Relaxed structures: Fm-3m Co2FeAl(100) on Pnma YCuS2(100)

3 cells of Co2FeAl(100) on 2 of YCuS2(100), with [011] along [010]; the film is strained by +4.1% and −1.5% in the plane and −1.4% along its normal. The learned potential PET-MAD placed the film on the substrate, for up to three pairs of terminations. DFT then relaxed up to 6 Å on each side of the interface, with the rest of the substrate held and the rest of the film rigid, and the same atoms of each slab alone.

The interface (15 Al, 30 Co, 12 Cu, 15 Fe, 24 S and 12 Y atoms), relaxed in r2SCAN+rVV10:
108
Lattice="3.9301 0 0 0 12.4583 0 0 0 46.08" pbc="T T F"
S 2.951 4.713 6.647
S 2.951 10.943 6.647
Y 0.985 6.043 7.703
Y 0.985 12.272 7.703
Cu 2.96 3.857 8.752
Cu 2.96 10.087 8.752
S 2.947 1.51 8.855
S 2.947 7.739 8.855
Cu 0.983 2.311 9.979
S 0.985 4.642 9.964
Cu 0.983 8.54 9.979
S 0.985 10.871 9.964
Y 2.949 6.207 11.188
Y 2.949 12.437 11.188
S 0.983 1.491 12.12
S 0.983 7.721 12.12
S 2.948 4.606 13.351
S 2.948 10.835 13.351
Y 0.983 3.086 14.292
Y 0.983 9.316 14.292
Cu 2.948 5.463 15.467
Cu 2.948 11.692 15.467
S 2.948 1.57 15.571
S 2.948 7.799 15.571
S 0.983 4.659 16.599
S 0.983 10.888 16.599
Cu 0.983 0.766 16.703
Cu 0.983 6.995 16.703
Y 2.948 3.143 17.878
Y 2.948 9.372 17.878
S 0.983 1.623 18.819
S 0.983 7.852 18.819
S 2.948 4.738 20.05
S 2.948 10.967 20.05
Y 0.983 6.281 20.996
Y 0.983 12.443 21.026
Cu 2.947 3.74 22.039
Cu 2.948 10.218 22.235
S 2.948 1.476 22.316
S 2.948 7.657 22.564
Cu 0.983 8.724 22.995
S 0.983 4.574 23.077
Cu 0.983 2.272 23.295
S 0.983 10.981 23.428
Y 2.948 5.519 24.67
Y 2.949 0.25 24.838
S 0.984 2.327 25.629
S 0.983 6.962 25.924
Co 2.949 2.707 26.73
Co 0.984 0.584 26.922
Co 0.984 4.874 26.871
Co 2.949 6.934 26.993
Co 0.984 8.947 27.009
Co 2.949 10.948 27.011
Al 2.949 0.619 28.292
Fe 0.984 2.751 28.276
Al 2.949 4.778 28.259
Fe 0.984 11.024 28.292
Fe 0.984 6.88 28.421
Al 2.949 8.941 28.391
Co 0.984 0.652 29.707
Co 2.949 2.712 29.66
Co 0.984 4.779 29.706
Co 2.949 6.849 29.749
Co 2.949 11.034 29.744
Co 0.984 8.947 29.767
Fe 2.949 0.643 31.108
Al 0.984 2.71 31.11
Fe 2.949 4.778 31.119
Al 0.984 6.857 31.145
Fe 2.949 8.957 31.14
Al 0.984 11.037 31.124
Co 0.984 0.64 32.527
Co 2.949 2.716 32.527
Co 0.984 4.793 32.527
Co 2.949 6.869 32.527
Co 0.984 8.945 32.527
Co 2.949 11.022 32.527
Al 2.949 0.64 33.918
Fe 0.984 2.716 33.918
Al 2.949 4.793 33.918
Fe 0.984 6.869 33.918
Al 2.949 8.945 33.918
Fe 0.984 11.022 33.918
Co 0.984 0.64 35.309
Co 2.949 2.716 35.309
Co 0.984 4.793 35.309
Co 2.949 6.869 35.309
Co 0.984 8.945 35.309
Co 2.949 11.022 35.309
Fe 2.949 0.64 36.7
Al 0.984 2.716 36.7
Fe 2.949 4.793 36.7
Al 0.984 6.869 36.7
Fe 2.949 8.945 36.7
Al 0.984 11.022 36.7
Co 0.984 0.64 38.092
Co 2.949 2.716 38.092
Co 0.984 4.793 38.092
Co 2.949 6.869 38.092
Co 0.984 8.945 38.092
Co 2.949 11.022 38.092
Al 2.949 0.64 39.483
Fe 0.984 2.716 39.483
Al 2.949 4.793 39.483
Fe 0.984 6.869 39.483
Al 2.949 8.945 39.483
Fe 0.984 11.022 39.483

The strained slab of Fm-3m Co2FeAl(100) alone (15 Al, 30 Co and 15 Fe atoms), relaxed in r2SCAN+rVV10:
60
Lattice="3.9301 0 0 0 12.4583 0 0 0 25.6" pbc="T T F"
Co 0.987 0.634 6.378
Co 2.952 2.711 6.384
Co 0.987 4.787 6.378
Co 2.952 6.864 6.384
Co 0.987 8.94 6.378
Co 2.952 11.016 6.384
Al 2.952 0.634 7.875
Fe 0.987 2.711 7.923
Al 2.952 4.787 7.875
Fe 0.987 6.864 7.923
Al 2.952 8.94 7.875
Fe 0.987 11.016 7.923
Co 0.987 0.634 9.295
Co 2.952 2.711 9.284
Co 0.987 4.787 9.295
Co 2.952 6.864 9.284
Co 0.987 8.94 9.295
Co 2.952 11.016 9.284
Fe 2.952 0.634 10.704
Al 0.987 2.711 10.713
Fe 2.952 4.787 10.704
Al 0.987 6.864 10.713
Fe 2.952 8.94 10.704
Al 0.987 11.016 10.713
Co 0.987 0.634 12.104
Co 2.952 2.711 12.104
Co 0.987 4.787 12.104
Co 2.952 6.864 12.104
Co 0.987 8.94 12.104
Co 2.952 11.016 12.104
Al 2.952 0.634 13.496
Fe 0.987 2.711 13.496
Al 2.952 4.787 13.496
Fe 0.987 6.864 13.496
Al 2.952 8.94 13.496
Fe 0.987 11.016 13.496
Co 0.987 0.634 14.887
Co 2.952 2.711 14.887
Co 0.987 4.787 14.887
Co 2.952 6.864 14.887
Co 0.987 8.94 14.887
Co 2.952 11.016 14.887
Fe 2.952 0.634 16.278
Al 0.987 2.711 16.278
Fe 2.952 4.787 16.278
Al 0.987 6.864 16.278
Fe 2.952 8.94 16.278
Al 0.987 11.016 16.278
Co 0.987 0.634 17.669
Co 2.952 2.711 17.669
Co 0.987 4.787 17.669
Co 2.952 6.864 17.669
Co 0.987 8.94 17.669
Co 2.952 11.016 17.669
Al 2.952 0.634 19.06
Fe 0.987 2.711 19.06
Al 2.952 4.787 19.06
Fe 0.987 6.864 19.06
Al 2.952 8.94 19.06
Fe 0.987 11.016 19.06

The interface (15 Al, 30 Co, 12 Cu, 15 Fe, 24 S and 12 Y atoms), relaxed in r2SCAN+rVV10:
108
Lattice="3.9301 0 0 0 12.4583 0 0 0 48" pbc="T T F"
S 2.951 4.713 7.398
S 2.951 10.943 7.398
Y 0.985 6.043 8.454
Y 0.985 12.272 8.454
Cu 2.96 3.857 9.502
Cu 2.96 10.087 9.502
S 2.947 1.51 9.606
S 2.947 7.739 9.606
Cu 0.983 2.311 10.729
S 0.985 4.642 10.715
Cu 0.983 8.54 10.729
S 0.985 10.871 10.715
Y 2.949 6.207 11.939
Y 2.949 12.437 11.939
S 0.983 1.491 12.871
S 0.983 7.721 12.871
S 2.948 4.606 14.102
S 2.948 10.835 14.102
Y 0.983 3.086 15.043
Y 0.983 9.316 15.043
Cu 2.948 5.463 16.218
Cu 2.948 11.692 16.218
S 2.948 1.57 16.322
S 2.948 7.799 16.322
S 0.983 4.659 17.35
S 0.983 10.888 17.35
Cu 0.983 0.766 17.454
Cu 0.983 6.995 17.454
Y 2.948 3.143 18.629
Y 2.948 9.372 18.629
S 0.983 1.623 19.57
S 0.983 7.852 19.57
S 2.948 4.738 20.801
S 2.948 10.967 20.801
Y 0.974 0.023 21.739
Y 0.991 6.26 21.744
Cu 2.949 3.908 22.926
Cu 2.951 10.131 22.926
S 2.917 1.557 22.991
S 2.989 7.771 23.026
Cu 0.931 2.38 23.977
Cu 1.046 8.6 23.983
S 0.999 4.717 24.067
S 0.962 10.947 24.076
Y 2.893 0.018 25.348
Y 2.99 6.166 25.417
S 0.931 1.682 26.164
S 1.004 7.892 26.17
Al 1.772 2.781 28.188
Al 1.931 11.067 28.222
Fe 3.886 0.611 28.284
Fe 3.678 4.879 28.316
Al 1.774 6.898 28.267
Fe 3.879 9.008 28.273
Co 1.891 0.685 29.593
Co 3.751 2.744 29.581
Co 1.76 4.824 29.576
Co 3.753 6.935 29.616
Co 1.877 8.997 29.604
Co 3.876 11.046 29.614
Al 3.831 0.683 31.047
Fe 1.807 2.757 31.035
Al 3.757 4.819 31.046
Fe 1.807 6.898 31.057
Al 3.826 8.985 31.061
Fe 1.876 11.064 31.065
Co 1.851 0.679 32.44
Co 3.786 2.75 32.43
Co 1.812 4.827 32.432
Co 3.785 6.904 32.432
Co 1.848 8.978 32.445
Co 3.819 11.061 32.432
Fe 3.799 0.674 33.846
Al 1.834 2.751 33.846
Fe 3.799 4.827 33.846
Al 1.834 6.903 33.846
Fe 3.799 8.98 33.846
Al 1.834 11.056 33.846
Co 1.834 0.674 35.237
Co 3.799 2.751 35.237
Co 1.834 4.827 35.237
Co 3.799 6.903 35.237
Co 1.834 8.98 35.237
Co 3.799 11.056 35.237
Al 3.799 0.674 36.629
Fe 1.834 2.751 36.629
Al 3.799 4.827 36.629
Fe 1.834 6.903 36.629
Al 3.799 8.98 36.629
Fe 1.834 11.056 36.629
Co 1.834 0.674 38.02
Co 3.799 2.751 38.02
Co 1.834 4.827 38.02
Co 3.799 6.903 38.02
Co 1.834 8.98 38.02
Co 3.799 11.056 38.02
Fe 3.799 0.674 39.411
Al 1.834 2.751 39.411
Fe 3.799 4.827 39.411
Al 1.834 6.903 39.411
Fe 3.799 8.98 39.411
Al 1.834 11.056 39.411
Co 1.834 0.674 40.802
Co 3.799 2.751 40.802
Co 1.834 4.827 40.802
Co 3.799 6.903 40.802
Co 1.834 8.98 40.802
Co 3.799 11.056 40.802

The strained slab of Fm-3m Co2FeAl(100) alone (15 Al, 30 Co and 15 Fe atoms), relaxed in r2SCAN+rVV10:
60
Lattice="3.9301 0 0 0 12.4583 0 0 0 25.6" pbc="T T F"
Al 2.058 2.429 6.476
Al 2.058 6.582 6.476
Al 2.058 10.735 6.476
Fe 0.093 0.353 6.569
Fe 0.093 4.506 6.569
Fe 0.093 8.659 6.569
Co 2.058 0.353 7.814
Co 0.092 2.43 7.826
Co 2.058 4.506 7.814
Co 0.092 6.582 7.826
Co 2.058 8.659 7.814
Co 0.092 10.735 7.826
Al 0.093 0.353 9.305
Fe 2.058 2.43 9.316
Al 0.093 4.506 9.305
Fe 2.058 6.582 9.316
Al 0.093 8.659 9.305
Fe 2.058 10.735 9.316
Co 2.058 0.353 10.689
Co 0.093 2.43 10.679
Co 2.058 4.506 10.689
Co 0.093 6.582 10.679
Co 2.058 8.659 10.689
Co 0.093 10.735 10.679
Fe 0.093 0.353 12.104
Al 2.058 2.43 12.104
Fe 0.093 4.506 12.104
Al 2.058 6.582 12.104
Fe 0.093 8.659 12.104
Al 2.058 10.735 12.104
Co 2.058 0.353 13.496
Co 0.093 2.43 13.496
Co 2.058 4.506 13.496
Co 0.093 6.582 13.496
Co 2.058 8.659 13.496
Co 0.093 10.735 13.496
Al 0.093 0.353 14.887
Fe 2.058 2.43 14.887
Al 0.093 4.506 14.887
Fe 2.058 6.582 14.887
Al 0.093 8.659 14.887
Fe 2.058 10.735 14.887
Co 2.058 0.353 16.278
Co 0.093 2.43 16.278
Co 2.058 4.506 16.278
Co 0.093 6.582 16.278
Co 2.058 8.659 16.278
Co 0.093 10.735 16.278
Fe 0.093 0.353 17.669
Al 2.058 2.43 17.669
Fe 0.093 4.506 17.669
Al 2.058 6.582 17.669
Fe 0.093 8.659 17.669
Al 2.058 10.735 17.669
Co 2.058 0.353 19.06
Co 0.093 2.43 19.06
Co 2.058 4.506 19.06
Co 0.093 6.582 19.06
Co 2.058 8.659 19.06
Co 0.093 10.735 19.06
